Relaxed structures from a DFT study of these cases:
- an N dangling bond (backed by three Ga) with O in place of the N near the interface of Al2O3 on GaN(0001)
- an N dangling bond (backed by three Ga) near the interface of Al2O3 on GaN(0001)

They can include metastable forms and reference structures, such as a clean host or a free molecule. Learned potentials proposed many of the starting structures, and made any amorphous part.

A periodic cell (Al52Ga75H3N74O80), relaxed in HSE06:
284
Lattice="11.4785 0 0 -0.4415 11.47 0 -0.3313 -0.3754 23.6772" pbc="T T T"
N 7.855 5.502 0.049
N 0.801 10.071 0.042
N 8.743 2.461 0.119
N 2.52 4.027 0.08
N 10.963 4.801 0.13
N 6.535 0.171 0.238
N 0.338 1.687 0.197
N 4.724 6.273 0.171
N 6.961 8.556 0.156
N 3.889 9.357 0.189
N 10.057 7.827 0.292
N 9.157 10.889 0.282
O 1.677 7.062 0.402
Ga 5.158 1.487 0.677
Ga 2.157 2.205 0.705
Ga 7.353 3.74 0.678
Ga 2.543 10.632 0.747
Ga 10.479 3.014 0.774
Ga 4.308 4.473 0.756
Ga 1.223 5.251 0.816
Ga 9.571 6.006 0.807
Ga 6.545 6.754 0.773
Ga 3.468 7.576 0.828
Ga 0.344 8.354 0.842
Ga 5.662 9.826 0.83
Ga 10.969 11.333 0.799
Ga 8.301 0.731 0.852
Ga 8.688 9.083 0.884
N 5.184 1.446 2.667
N 2.112 2.207 2.675
N 10.502 2.976 2.724
N 7.395 3.731 2.678
N 4.305 4.494 2.718
N 6.527 6.789 2.733
N 2.539 10.626 2.711
N 10.954 11.377 2.741
N 8.288 0.694 2.779
N 1.225 5.26 2.756
N 9.611 6.018 2.757
N 3.439 7.568 2.764
N 0.348 8.337 2.777
N 8.722 9.093 2.807
N 5.646 9.858 2.764
Ga 3.431 0.94 3.345
Ga 5.639 3.219 3.335
Ga 6.507 0.188 3.369
Ga 0.353 1.701 3.361
Ga 8.726 2.487 3.372
Ga 2.548 3.978 3.369
Ga 10.939 4.752 3.394
Ga 7.838 5.502 3.362
Ga 4.761 6.276 3.364
Ga 1.671 7.047 3.388
Ga 10.056 7.806 3.396
Ga 6.955 8.571 3.405
Ga 3.868 9.362 3.378
Ga 0.795 10.116 3.407
Ga 9.179 10.886 3.399
N 6.518 0.183 5.318
N 3.423 0.938 5.304
N 0.347 1.694 5.319
N 8.74 2.471 5.327
N 5.642 3.225 5.296
N 2.54 3.984 5.325
N 10.941 4.749 5.346
N 7.847 5.518 5.314
N 4.758 6.291 5.316
N 1.663 7.043 5.341
N 10.061 7.808 5.344
N 6.966 8.588 5.348
N 3.866 9.358 5.327
N 0.784 10.107 5.349
N 9.185 10.882 5.347
Ga 5.186 1.449 5.95
Ga 4.315 4.5 5.93
Ga 11.39 -0.083 5.995
Ga 8.288 0.682 5.962
Ga 2.103 2.201 5.978
Ga 10.508 2.963 5.981
Ga 7.406 3.739 5.953
Ga 1.224 5.262 5.989
Ga 9.609 6.024 5.969
Ga 6.53 6.796 5.953
Ga 3.43 7.568 5.953
Ga 0.345 8.321 5.988
Ga 8.745 9.093 5.976
Ga 5.634 9.871 5.96
Ga 2.544 10.631 5.978
N 8.293 0.67 7.915
N 5.175 1.451 7.896
N 2.096 2.2 7.938
N 10.519 2.952 7.941
N 7.413 3.741 7.901
N 4.313 4.512 7.873
N 9.607 6.021 7.918
N 6.541 6.814 7.896
N 3.426 7.574 7.903
N 0.347 8.313 7.942
N 8.765 9.091 7.925
N 5.632 9.882 7.906
N 2.533 10.63 7.925
N -0.074 -0.095 7.95
N 1.217 5.261 7.961
Ga 8.737 2.454 8.539
Ga 5.634 3.235 8.504
Ga 2.57 3.979 8.544
Ga 4.769 6.3 8.49
Ga 6.978 8.617 8.515
Ga 3.864 9.364 8.54
Ga 6.512 0.203 8.554
Ga 3.422 0.932 8.585
Ga 0.349 1.67 8.631
Ga 10.905 4.749 8.579
Ga 7.843 5.529 8.558
Ga 1.677 7.056 8.576
Ga 10.066 7.789 8.585
Ga 0.79 10.084 8.614
Ga 9.194 10.88 8.578
N 5.631 3.258 10.43
N 4.783 6.321 10.413
N 6.99 8.67 10.447
N 6.488 0.251 10.501
N 3.398 0.929 10.539
N 8.741 2.459 10.474
N 2.6 3.979 10.505
N 7.814 5.535 10.52
N 10.071 7.755 10.538
N 3.853 9.378 10.479
N 9.219 10.888 10.525
N 0.345 1.638 10.627
N 10.876 4.746 10.554
N 1.699 7.03 10.56
N 0.804 10.019 10.579
Ga 7.391 3.721 11.05
Ga 1.223 5.218 11.005
Ga 10.474 2.931 11.143
Ga 4.377 4.558 11.072
Ga 6.514 6.874 11.069
Ga 3.492 7.589 11.083
Ga 8.775 9.111 11.09
Ga 5.632 9.925 11.06
Ga 8.282 0.676 11.166
Ga 5.148 1.524 11.164
Ga 2.123 2.217 11.204
Ga 2.54 10.616 11.209
Ga 9.535 6.023 11.272
Ga 0.34 8.237 11.253
Ga -0.508 11.271 11.296
H 8.323 0.641 12.706
O 1.094 5.034 12.836
O 6.592 7.394 12.831
O 4.801 1.936 12.937
O 7.315 3.373 12.872
O 4.761 4.776 12.921
O 3.891 7.512 12.883
O 9.083 8.965 12.919
O 5.333 9.999 12.876
O 1.839 2.463 13.044
O 10.393 3.008 13.08
O 9.037 6.139 13.134
O -0.241 10.71 13.093
O 2.56 10.839 13.095
O 0.23 7.854 13.163
Al 5.601 3.304 13.744
Al 8.149 7.678 13.662
Al 0.508 3.593 13.789
Al 5.302 8.387 13.804
Al 8.721 2.906 13.885
Al 4.035 6.078 13.913
Al 0.837 6.379 13.941
Al 4.168 10.894 13.939
Al 10.576 9.207 14.066
Al 1.132 11.138 14.31
Al 2.837 2.4 14.53
O 8.655 1.334 14.75
O -0.29 5.235 14.827
O 2.434 6.202 14.754
O 6.974 8.625 14.849
Al 9.338 5.742 14.914
O 5.532 0.473 15.01
O 4.121 3.581 15.003
O 4.259 9.424 14.975
O 5.089 6.868 15.055
O 9.643 7.627 15.103
O 3.042 0.749 15.223
O 0.42 0.783 15.177
O 6.656 2.979 15.222
O 8.97 4.025 15.179
O 0.71 9.626 15.235
O 9.448 10.251 15.212
Al 10.147 0.506 15.367
O 1.352 3.145 15.357
Al 7.024 1.174 15.585
O 7.528 5.946 15.664
Al 7.971 9.641 15.934
Al 6.506 7.328 16.12
Al 7.463 4.224 16.288
Al 4.501 0.842 16.498
Al 2.426 6.493 16.503
O 7.26 11.093 16.548
Al 0.626 1.976 16.637
Al -0.158 5.07 16.631
Al 4.345 3.956 16.729
Al 4.073 9.161 16.663
O 10.329 1.45 16.836
O 2.59 8.219 16.841
O 0.749 6.506 16.88
Al 0.974 9.089 16.888
O 9.732 5.827 16.958
Al 9.617 7.609 17.023
O 7.971 8.28 17.079
O 6.152 1.434 17.199
O 3.818 2.364 17.293
O 5.33 8.058 17.348
O 5.922 4.515 17.372
O 3.231 5.214 17.41
O 10.765 8.9 17.438
O -0.005 3.56 17.507
O 3.978 10.756 17.462
O 8.507 3.823 17.772
Al 9.56 2.46 18.024
Al 7.15 0.361 18.068
O 1.503 1.397 18.125
O 1.547 9.853 18.473
O 8.496 1.182 18.75
Al 9.064 5.36 18.698
Al 3.297 2.324 18.979
O 9.695 7.217 18.998
Al 5.07 7.685 19.063
Al 10.272 9.309 19.117
Al 1.527 -0.022 19.209
Al 5.89 4.642 19.197
O 5.907 10.799 19.25
O -0.636 11.025 19.313
Al 0.308 3.472 19.383
O 2.132 3.68 19.351
O 10.71 4.962 19.444
Al 2.928 5.324 19.373
O 4.649 6.018 19.414
O 3.745 8.819 19.421
O 8.682 10.121 19.374
Al 4.089 10.656 19.36
O 10.557 2.203 19.501
O 1.671 6.648 19.451
O 3.388 0.605 19.606
Al 1.939 8.449 19.649
Al 9.858 0.506 19.683
O 4.806 3.28 19.68
O 7.535 5.202 19.711
Al -0.199 6.667 19.821
O 6.489 8.105 19.946
Al 7.109 9.694 19.875
O 0.106 8.502 20.082
O 1.573 -0.279 21.142
O 0.532 3.628 21.311
O 3.054 5.131 21.29
O 3.976 10.627 21.329
O 9.313 0.635 21.415
O 6.731 2.113 21.36
O 5.8 4.786 21.544
O 10.76 6.316 21.549
O 2.04 8.669 21.456
O 3.397 2.29 21.557
Al 5.234 2.956 21.561
O 8.965 3.864 21.598
O 7.239 9.76 21.644
Al 3.158 0.459 21.676
Al 7.599 5.133 21.654
O 8.014 6.925 21.736
O 4.825 7.648 21.751
O 10.028 9.262 21.75
Al 0.479 9.582 21.764
Al 8.346 2.143 21.909
Al 2.231 3.656 21.862
Al 10.611 4.531 21.92
Al 6.626 8.071 21.893
Al 4.466 5.904 21.984
Al 3.655 9.007 22.007
Al 9.627 7.525 22.142
Al 8.765 10.478 22.139
H 6.239 -0.235 22.897
H -0.015 1.293 22.855
N 3.088 0.518 23.657
N 5.255 2.871 23.66

A periodic cell (Al52Ga75H3N74O80, charge +1, net moment 1 μB), relaxed in HSE06:
284
Lattice="11.4785 0 0 -0.4415 11.47 0 -0.3313 -0.3754 23.6772" pbc="T T T"
N 0.8 10.07 0.044
N 8.741 2.461 0.121
N 2.519 4.027 0.078
N 10.96 4.802 0.129
N 7.853 5.502 0.053
N 6.533 0.171 0.239
N 0.336 1.688 0.197
N 4.723 6.272 0.172
N 6.959 8.555 0.159
N 3.888 9.357 0.188
N 10.054 7.827 0.295
N 9.156 10.89 0.283
O 1.675 7.062 0.409
Ga 5.156 1.487 0.67
Ga 2.156 2.205 0.696
Ga 7.35 3.74 0.671
Ga 4.306 4.472 0.749
Ga 2.542 10.632 0.74
Ga 8.299 0.731 0.847
Ga 10.477 3.015 0.767
Ga 1.221 5.249 0.809
Ga 9.569 6.005 0.801
Ga 6.543 6.753 0.768
Ga 3.467 7.575 0.821
Ga 0.342 8.354 0.838
Ga 5.66 9.825 0.823
Ga 10.967 11.333 0.793
Ga 8.686 9.084 0.879
N 5.183 1.444 2.668
N 2.112 2.206 2.674
N 10.501 2.975 2.724
N 7.394 3.73 2.68
N 4.304 4.493 2.718
N 6.526 6.789 2.734
N 2.539 10.625 2.712
N 10.954 11.377 2.741
N 8.287 0.693 2.779
N 1.224 5.259 2.755
N 9.611 6.017 2.757
N 3.439 7.567 2.764
N 0.347 8.336 2.778
N 8.721 9.092 2.807
N 5.645 9.857 2.764
Ga 3.431 0.938 3.338
Ga 5.639 3.217 3.328
Ga 6.507 0.187 3.362
Ga 0.353 1.7 3.354
Ga 8.726 2.486 3.365
Ga 2.548 3.976 3.362
Ga 10.939 4.75 3.388
Ga 7.839 5.5 3.356
Ga 4.761 6.274 3.357
Ga 1.67 7.045 3.38
Ga 10.055 7.805 3.389
Ga 6.955 8.57 3.399
Ga 3.868 9.36 3.371
Ga 0.794 10.115 3.402
Ga 9.18 10.885 3.393
N 6.517 0.183 5.316
N 3.421 0.937 5.303
N 0.346 1.694 5.317
N 8.74 2.471 5.326
N 5.642 3.225 5.294
N 2.538 3.983 5.324
N 10.94 4.749 5.345
N 7.847 5.518 5.312
N 4.757 6.29 5.314
N 1.662 7.042 5.339
N 10.06 7.808 5.343
N 6.965 8.589 5.346
N 3.864 9.358 5.326
N 0.782 10.107 5.349
N 9.184 10.882 5.345
Ga 5.182 1.45 5.946
Ga 4.311 4.501 5.927
Ga 11.388 -0.081 5.994
Ga 8.286 0.684 5.96
Ga 2.1 2.202 5.976
Ga 10.507 2.965 5.98
Ga 7.404 3.74 5.95
Ga 1.222 5.263 5.988
Ga 9.607 6.026 5.968
Ga 6.527 6.798 5.95
Ga 3.427 7.568 5.951
Ga 0.342 8.322 5.987
Ga 8.742 9.094 5.974
Ga 5.631 9.872 5.957
Ga 2.541 10.632 5.976
N -0.072 -0.096 7.949
N 8.295 0.668 7.912
N 5.175 1.449 7.893
N 2.096 2.199 7.936
N 10.521 2.95 7.94
N 7.415 3.739 7.898
N 4.313 4.51 7.87
N 9.608 6.02 7.917
N 6.542 6.813 7.894
N 3.426 7.572 7.9
N 0.348 8.311 7.94
N 8.766 9.09 7.923
N 5.632 9.88 7.903
N 2.533 10.628 7.923
N 1.217 5.259 7.959
Ga 8.741 2.451 8.543
Ga 5.638 3.232 8.506
Ga 2.573 3.976 8.55
Ga 4.772 6.296 8.494
Ga 6.981 8.613 8.52
Ga 3.866 9.36 8.543
Ga 6.515 0.199 8.556
Ga 3.425 0.928 8.589
Ga 0.352 1.666 8.639
Ga 10.908 4.745 8.586
Ga 7.846 5.525 8.563
Ga 1.679 7.052 8.582
Ga 10.069 7.784 8.591
Ga 0.792 10.079 8.62
Ga 9.198 10.877 8.583
N 5.634 3.256 10.425
N 4.786 6.319 10.412
N 6.99 8.67 10.445
N 6.49 0.249 10.497
N 3.4 0.926 10.537
N 8.744 2.456 10.474
N 2.602 3.977 10.505
N 7.816 5.534 10.519
N 10.072 7.752 10.539
N 3.854 9.376 10.476
N 9.223 10.885 10.524
N 0.348 1.635 10.628
N 10.877 4.745 10.553
N 1.701 7.029 10.558
N 0.805 10.016 10.579
Ga 1.223 5.218 11.014
Ga 7.392 3.721 11.055
Ga 4.378 4.556 11.08
Ga 6.514 6.873 11.079
Ga 3.492 7.588 11.09
Ga 8.774 9.111 11.1
Ga 5.63 9.926 11.069
Ga 8.282 0.676 11.173
Ga 5.149 1.524 11.168
Ga 2.124 2.216 11.214
Ga 10.475 2.931 11.154
Ga 2.539 10.614 11.217
Ga 9.535 6.023 11.285
Ga 0.339 8.236 11.265
Ga -0.507 11.271 11.308
H 8.321 0.625 12.711
O 1.095 5.035 12.839
O 6.598 7.4 12.833
O 4.8 1.939 12.931
O 7.316 3.367 12.869
O 4.769 4.777 12.919
O 3.897 7.512 12.882
O 9.086 8.963 12.921
O 5.328 10.004 12.877
O 1.839 2.465 13.045
O 10.392 3.009 13.08
O 9.039 6.137 13.135
O -0.239 10.709 13.095
O 2.557 10.834 13.092
O 0.232 7.85 13.162
Al 5.601 3.301 13.75
Al 8.153 7.678 13.674
Al 0.506 3.598 13.799
Al 5.306 8.393 13.813
Al 8.718 2.907 13.894
Al 4.042 6.079 13.916
Al 4.162 10.901 13.949
Al 0.842 6.38 13.951
Al 10.577 9.205 14.08
Al 1.133 11.133 14.32
Al 2.836 2.396 14.534
O 8.659 1.33 14.745
O -0.284 5.228 14.829
O 2.443 6.199 14.752
Al 9.342 5.741 14.922
O 6.975 8.63 14.851
O 5.537 0.479 15.008
O 4.125 3.578 14.999
O 4.261 9.429 14.977
O 5.094 6.873 15.054
O 9.643 7.629 15.101
O 3.052 0.737 15.211
O 0.425 0.778 15.19
O 6.666 2.979 15.217
O 8.973 4.027 15.182
O 0.706 9.614 15.233
O 9.448 10.254 15.214
Al 10.15 0.509 15.375
O 1.358 3.14 15.356
Al 7.03 1.174 15.588
O 7.531 5.951 15.661
Al 7.971 9.645 15.939
Al 6.509 7.332 16.125
Al 7.463 4.228 16.289
Al 4.509 0.844 16.5
Al 2.434 6.5 16.501
Al 0.627 1.986 16.645
Al -0.148 5.084 16.636
O 7.263 11.099 16.552
Al 4.341 3.957 16.728
Al 4.077 9.167 16.667
O 10.328 1.471 16.834
O 2.599 8.222 16.842
O 0.748 6.537 16.853
Al 0.971 9.068 16.887
O 9.737 5.829 16.956
Al 9.614 7.611 17.029
O 7.97 8.282 17.08
O 6.155 1.44 17.199
O 3.815 2.363 17.285
O 5.918 4.518 17.365
O 3.223 5.212 17.408
O 5.333 8.06 17.351
O 10.759 8.904 17.438
O 0.019 3.577 17.51
O 3.982 10.761 17.465
O 8.505 3.829 17.773
Al 9.547 2.461 18.03
Al 7.146 0.363 18.072
O 1.51 1.403 18.132
O 1.544 9.848 18.47
Al 9.062 5.362 18.702
O 8.494 1.182 18.755
Al 3.284 2.32 18.969
O 9.692 7.213 18.998
Al 5.07 7.686 19.065
Al 10.274 9.318 19.116
Al 1.53 -0.025 19.207
Al 5.886 4.641 19.191
O 5.907 10.8 19.253
O -0.635 11.032 19.309
Al 0.307 3.475 19.383
O 2.132 3.681 19.363
Al 2.925 5.326 19.375
O 4.647 6.018 19.414
O 1.664 6.648 19.444
O 3.745 8.82 19.427
O 8.685 10.123 19.384
Al 4.09 10.657 19.364
O 10.554 2.208 19.498
O 10.705 4.963 19.452
O 3.387 0.603 19.609
Al 1.937 8.449 19.649
Al 9.859 0.51 19.686
O 4.803 3.278 19.674
O 7.529 5.202 19.71
Al -0.203 6.67 19.826
O 6.488 8.106 19.949
Al 7.109 9.695 19.878
O 0.102 8.505 20.085
O 1.572 -0.282 21.143
O 0.529 3.625 21.314
O 3.049 5.136 21.291
O 3.976 10.628 21.333
O 9.316 0.638 21.419
O 6.727 2.11 21.364
Al 5.229 2.955 21.549
O 5.797 4.783 21.549
O 2.037 8.665 21.458
O 3.399 2.29 21.562
O 8.96 3.865 21.6
Al 7.595 5.133 21.647
O 10.76 6.318 21.554
O 7.237 9.76 21.648
Al 3.157 0.459 21.67
O 8.012 6.923 21.74
O 4.825 7.647 21.755
O 10.028 9.263 21.759
Al 0.477 9.581 21.761
Al 8.343 2.143 21.906
Al 2.229 3.656 21.853
Al 10.608 4.532 21.913
Al 6.625 8.071 21.89
Al 4.465 5.904 21.981
Al 3.654 9.005 22.002
Al 9.624 7.526 22.142
Al 8.764 10.479 22.136
H 6.236 -0.236 22.897
H -0.017 1.295 22.855
N 3.087 0.517 23.658
N 5.254 2.87 23.665
